Relaxed structures: amorphous Zr67Hf25Si8 oxide

A learned potential made each cell by melting and quenching, and DFT then relaxed it at 0 K.

A cell of the glass, with its volume free (Hf8O66Si3Zr22), relaxed in r2SCAN+rVV10:
99
Lattice="10.674 0 0 0 10.674 0 0 0 10.674" pbc="T T T"
Zr 5.094 5.359 0.091
O 0.523 1.21 0.204
O 5.945 9.728 0.231
O 3.252 9.037 0.285
O 1.36 3.644 0.357
Zr 4.397 2.128 0.475
Zr 8.111 5.532 0.716
O 0.72 6.029 0.727
O 3.354 6.351 0.763
O 8.591 9.778 0.762
O 6.428 6.896 0.922
O 0.506 8.479 1.026
O 6.179 1.721 1.173
Zr 1.883 10.493 1.268
O 8.664 1.572 1.371
O 3.943 3.892 1.416
O 6.592 4.382 1.364
Hf 10.637 2.508 1.674
O 9.168 4.033 1.675
Hf 2.25 4.963 1.829
Si 0.143 7.105 1.849
Zr 6.138 8.676 1.943
O 3.096 1.394 1.984
O 9.255 6.867 2.169
O 0.302 0.458 2.45
Zr 7.454 2.921 2.581
O 1.438 3.38 2.807
O 2.282 9.355 2.823
Zr 9.086 0.04 2.943
O 1.157 6.591 3.037
O 4.711 7.648 3.147
O 5.3 10.134 3.111
O 7.804 8.941 3.173
O 9.767 2.232 3.604
Zr 3.257 2.648 3.577
O 7.48 1.086 3.667
O 5.363 2.677 3.738
O 3.305 4.907 3.722
O 6.779 6.251 3.971
Zr 3.618 9.185 4.159
O 8.056 3.937 4.312
O 3.685 0.751 4.417
Zr 4.814 6.1 4.447
Zr 8.244 7.396 4.364
Hf 5.763 0.85 4.634
Si 9.475 3.347 4.745
O 9.534 10.249 4.898
O 0.078 4.372 4.964
Hf 1.255 6.154 5.062
O 2.01 2.438 5.241
O 3.185 7.209 5.196
O 10.006 6.944 5.256
O 5.206 9.605 5.639
O 2.308 9.768 5.723
O 7.441 8.149 6.193
Hf 2.962 1.004 6.314
O 9.526 2.602 6.277
O 2.325 4.938 6.368
O 7.226 0.159 6.474
O 4.901 1.636 6.479
O 5.22 6.21 6.51
Si 6.451 9.393 6.632
Zr 9.361 0.27 6.688
Hf 0.988 3.397 6.73
O 1.282 7.278 6.792
O 6.899 3.603 7.029
O 0.72 0.685 7.16
O 8.156 5.785 7.202
Zr 3.337 6.429 7.433
Zr 9.786 6.997 7.444
O 10.065 9.095 7.354
Hf 1.473 9.236 7.437
O 10.571 5.036 7.537
O 2.53 2.536 7.818
O 3.043 10.622 8.046
Zr 5.713 2.561 8.125
Zr 8.561 3.893 8.083
Hf 6.623 6.783 8.129
O 5.875 8.895 8.083
O 2.997 8.218 8.475
O 0.096 2.91 8.653
O 8.777 0.043 8.919
O 4.783 6.504 9.031
O 8.329 7.741 8.956
Zr 1.425 1.275 9.101
O 2.299 5.724 9.075
O 7.6 2.443 9.204
O 0.201 7.31 9.228
O 5.522 0.909 9.356
Zr 4.389 9.807 9.448
O 0.968 9.81 9.455
O 4.75 3.567 9.636
Zr 0.576 4.8 9.588
O 6.909 5.328 9.559
O 9.278 4.954 9.818
Zr 9.64 9.114 9.812
O 3.101 0.788 10.306
Zr 2.077 7.534 10.258
Zr 7.45 0.698 10.494

A cell of the glass, with its volume free (Hf8O66Si3Zr22), relaxed in r2SCAN+rVV10:
99
Lattice="10.6076 0 0 0 10.6076 0 0 0 10.6076" pbc="T T T"
O 1.343 6.608 0.081
O 1.954 1.619 0.15
O 6.769 9.147 0.326
Zr 10.229 5.301 0.382
O 9.351 9.571 0.525
O 7.525 1.582 0.712
O 4.436 7.746 0.785
O 10.106 2.112 0.865
O 3.075 4.974 0.877
O 5.877 3.869 1.124
O 7.003 6.281 1.151
O 3.857 0.067 1.254
Hf 2.077 3.273 1.398
O 8.369 4.068 1.376
Zr 5.397 1.882 1.473
Si 8.675 2.463 1.521
O 1.668 8.833 1.496
Zr 8.307 7.99 1.561
Zr 2.788 6.908 1.714
Hf 5.329 9.256 1.878
O 9.89 6.673 1.962
O 0.464 4.301 2.076
O 3.838 2.745 2.372
O 6.071 0.354 2.717
Zr 6.405 5.079 2.677
Zr 2.276 10.384 2.784
O 4.427 5.92 2.935
O 6.616 8.151 2.946
O 1.72 2.018 3.045
O 8.696 2.12 3.175
O 3.827 8.726 3.204
O 0.305 10.582 3.243
O 1.778 6.375 3.293
O 8.951 8.737 3.366
O 6.001 3.072 3.608
Zr 10.574 5.67 3.649
O 8.255 5.449 3.72
Hf 10.605 1.959 3.966
O 3.493 0.566 4.508
Zr 3.975 2.545 4.487
Si 4.157 5.83 4.549
O 2.044 9.222 4.581
Hf 10.561 9.026 4.652
Zr 7.313 9.168 4.666
O 0.309 3.917 4.856
O 5.75 5.696 4.934
Si 3.684 8.662 4.931
O 3.311 4.511 4.972
Zr 7.134 2.098 5.067
O 10.439 7.064 5.078
O 3.438 7.064 5.3
O 5.304 8.887 5.294
O 9.058 9.982 5.542
O 0.498 1.033 5.594
Zr 7.679 5.825 5.556
O 6.685 0.244 5.721
O 2.588 2.38 6.015
O 7.457 3.879 6.014
O 5.31 2.4 6.101
O 7.798 7.764 6.067
O 8.841 1.932 6.258
Zr 2.27 0.37 6.368
Zr 1.635 4.062 6.506
O 3.382 9.184 6.621
O 0.725 9.413 6.679
Zr 9.838 0.342 7.191
O 8.895 5.624 7.206
Zr 5.428 9.926 7.301
Zr 8.693 3.57 7.648
O 1.815 5.75 7.561
Zr 1.849 7.836 7.641
O 0.18 3.336 7.698
O 3.836 0.806 7.809
O 6.558 8.532 8.114
O 1.136 0.896 8.206
Hf 5.034 2.5 8.195
O 3.367 3.683 8.194
Hf 8.571 7.473 8.183
O 0.05 7.593 8.426
O 8.913 9.566 8.446
O 6.483 0.708 8.471
O 6.784 3.449 8.596
O 3.505 7.15 8.73
O 9.137 1.509 8.89
O 7.122 6.407 9.063
O 1.858 9.243 9.307
O 4.58 9.471 9.272
Hf 2.992 5.266 9.4
Zr 0.368 2.257 9.543
O 9.065 4.331 9.593
Zr 5.371 7.513 9.575
O 4.996 5.388 9.696
Hf 7.843 0.029 9.834
Zr 3.208 0.193 9.779
O 4.674 1.853 10.13
O 1.178 4.061 10.134
Zr 6.994 4.73 10.227
O 9.222 7.12 10.285
Zr 0.36 8.457 10.443

A cell of the glass, with its volume free (Hf8O66Si3Zr22), relaxed in r2SCAN+rVV10:
99
Lattice="10.6106 0 0 0 10.6106 0 0 0 10.6106" pbc="T T T"
O 3.223 4.843 0.045
O 6.457 7.799 0.003
Zr 9.914 3.299 0.099
O 6.175 5.191 0.257
O 3.793 7.356 0.412
O 3.038 1.59 0.597
Hf 10.197 7.378 0.614
O 1.527 9.667 0.617
Si 6.744 6.537 0.974
Zr 6.74 3.257 1.204
O 9.502 9.216 1.251
O 0.012 1.317 1.357
Zr 2.867 3.475 1.445
O 8.312 6.408 1.476
Zr 4.814 8.614 1.653
O 8.726 3.123 1.785
O 0.87 3.889 2.015
Hf 8.018 10.433 1.957
Zr 1.857 0.317 2.231
O 6.652 1.396 2.199
O 4.896 3.237 2.212
O 5.755 6.773 2.238
O 0.505 7.014 2.272
O 4.031 10.469 2.25
O 6.6 9.227 2.52
O 3.115 5.034 3.025
O 2.769 1.992 3.119
O 7.007 4.864 3.113
Hf 10.141 2.746 3.2
Si 8.288 5.912 3.15
Hf 4.895 1.412 3.326
Zr 1.162 5.558 3.373
O 3.926 7.724 3.458
O 9.585 5.051 3.597
O 2.1 9.607 3.7
O 8.185 7.352 3.845
O 0.53 1.098 3.941
Zr 5.002 5.631 3.941
O 8.583 10.309 3.856
Si 3.449 8.995 4.35
O 4.817 9.92 4.547
O 8.868 2.26 4.643
O 0.663 3.705 4.662
Zr 7.015 8.8 4.695
O 6.241 1.214 4.876
Hf 2.065 2.2 5.103
O 4.096 2.708 5.103
O 6.121 6.952 5.227
O 1.112 6.213 5.276
O 6.024 4.373 5.486
Zr 9.567 0.328 5.551
O 3.818 5.604 5.689
Hf 7.277 2.725 5.783
O 3.003 8.532 5.846
O 3.086 0.57 5.855
O 8.403 9.269 6.139
O 9.021 6.463 6.239
Zr 10.321 4.866 6.337
O 0.17 9.344 6.358
Zr 5.066 0.412 6.524
O 0.717 1.267 6.549
O 5.97 9.246 6.632
O 2.141 3.496 6.679
O 8.34 4.19 6.725
Zr 7.042 5.855 6.736
Zr 2.454 6.757 6.703
Zr 4.26 3.839 6.865
O 8.341 1.299 6.984
Hf 1.93 10.054 7.051
O 5.88 2.329 7.267
Zr 9.534 8.039 7.391
O 0.503 6.337 7.675
O 7.483 7.481 8.041
O 0.065 3.954 8.129
O 5.637 5.07 8.054
O 1.935 8.294 8.059
O 3.827 10.235 8.123
O 3.039 5.414 8.222
Zr 1.323 2.31 8.297
O 3.451 2.372 8.426
O 4.408 7.596 8.542
O 6.198 0.224 8.648
Zr 5.986 8.809 8.654
O 1.416 0.231 8.915
Zr 7.657 1.663 8.955
O 9.936 1.705 9.27
O 9.863 8.692 9.335
Zr 1.288 5.312 9.412
Hf 4.575 5.883 9.637
Zr 4.335 1.077 9.734
Zr 2.754 8.688 9.822
O 8.028 3.39 9.98
O 1.336 3.321 10.152
O 5.877 2.22 10.265
O 1.352 7.134 10.269
Zr 10.333 10.517 10.298
O 4.559 9.697 10.445
O 8.201 0.413 10.533
O 10.116 5.372 10.497

A cell of the glass, with its volume free (Hf8O66Si3Zr22), relaxed in r2SCAN+rVV10:
99
Lattice="10.7192 0 0 0 10.7192 0 0 0 10.7192" pbc="T T T"
Hf 8.789 2.316 0
Hf 0.584 6.395 0.106
O 5.291 8.658 0.231
Zr 2.089 3.039 0.479
Hf 1.524 9.522 0.534
O 7.064 6.852 0.682
O 10.166 9.868 0.813
O 1.863 1.051 1.044
O 10.584 2.7 0.953
O 4.997 0.466 1.173
O 5.84 4.591 1.283
Si 8.682 9.33 1.3
O 9.818 5.708 1.353
Zr 5.398 2.634 1.459
O 1.508 4.666 1.506
Zr 5.201 6.955 1.572
O 8.329 3.506 1.709
O 0.867 7.684 1.678
O 7.665 10.485 1.761
Zr 7.766 5.425 1.85
O 3.431 2.889 2.295
O 2.529 9.738 2.289
O 3.437 6.371 2.409
O 8.806 8.165 2.403
Zr 10.238 3.825 2.614
Zr 2.556 1.057 2.933
O 4.956 8.622 2.854
Hf 5.987 10.417 2.894
O 6.363 1.913 3.084
O 6.347 6.254 3.139
Hf 10.284 7.146 3.32
Zr 2.53 4.704 3.43
Hf 2.941 8.116 3.439
O 1.158 2.737 3.615
O 0.581 5.357 3.742
O 8.799 5.56 3.658
O 4.299 0.508 3.848
O 9.228 2.54 4.072
O 0.985 8.438 4.082
O 7.265 10.634 4.428
O 2.665 6.414 4.728
O 1.821 0.478 4.785
Hf 7.364 2.007 4.832
O 3.715 3.878 4.858
Zr 7.328 6.329 4.944
O 10.018 0.022 5.193
O 9.229 7.878 5.156
O 3.542 8.936 5.191
Zr 0.111 1.893 5.26
O 6.699 8.224 5.421
O 7.085 3.998 5.547
Zr 0.861 9.493 5.793
Zr 3.874 0.342 5.865
O 5.488 1.919 5.858
O 5.443 6.057 5.882
Zr 8.206 9.618 5.926
Si 2.01 6.308 6.201
Zr 5.035 4.05 6.292
O 0.778 7.339 6.443
Hf 4.93 8.011 6.425
O 9.806 3.243 6.573
O 7.815 0.905 6.679
O 1.707 4.809 6.657
O 8.191 6.061 6.747
O 5.417 10.069 6.71
O 1.214 1.902 7
O 3.132 7.034 7.128
O 2.336 10.13 7.075
O 10.111 9.391 7.271
Zr 9.71 7.203 7.469
Zr 8.299 4.246 7.589
O 4.024 1.374 7.775
Zr 6.148 1.104 7.863
O 6.458 3.203 7.997
Zr 0.621 3.723 7.995
O 7.991 8.509 7.992
O 4.307 4.728 8.141
O 10.125 5.37 8.094
O 5.101 7.768 8.387
Zr 2.24 0.756 8.585
O 7.173 5.566 9.102
Zr 3.313 6.475 9.08
O 9.322 3.394 9.218
Zr 9.567 9.735 9.289
O 1.481 2.483 9.378
O 5.878 10.636 9.423
O 8.689 0.733 9.518
Zr 6.766 7.61 9.524
O 10.268 7.575 9.503
O 0.816 10.291 9.46
O 1.727 5.17 9.587
Zr 5.62 4.273 9.681
O 3.296 10.279 10.094
O 2.204 7.735 10.283
O 4.743 6.109 10.38
O 6.707 2.585 10.54
O 4.067 3.087 10.516
O 8.126 8.88 10.538
Si 4.851 10.184 10.569
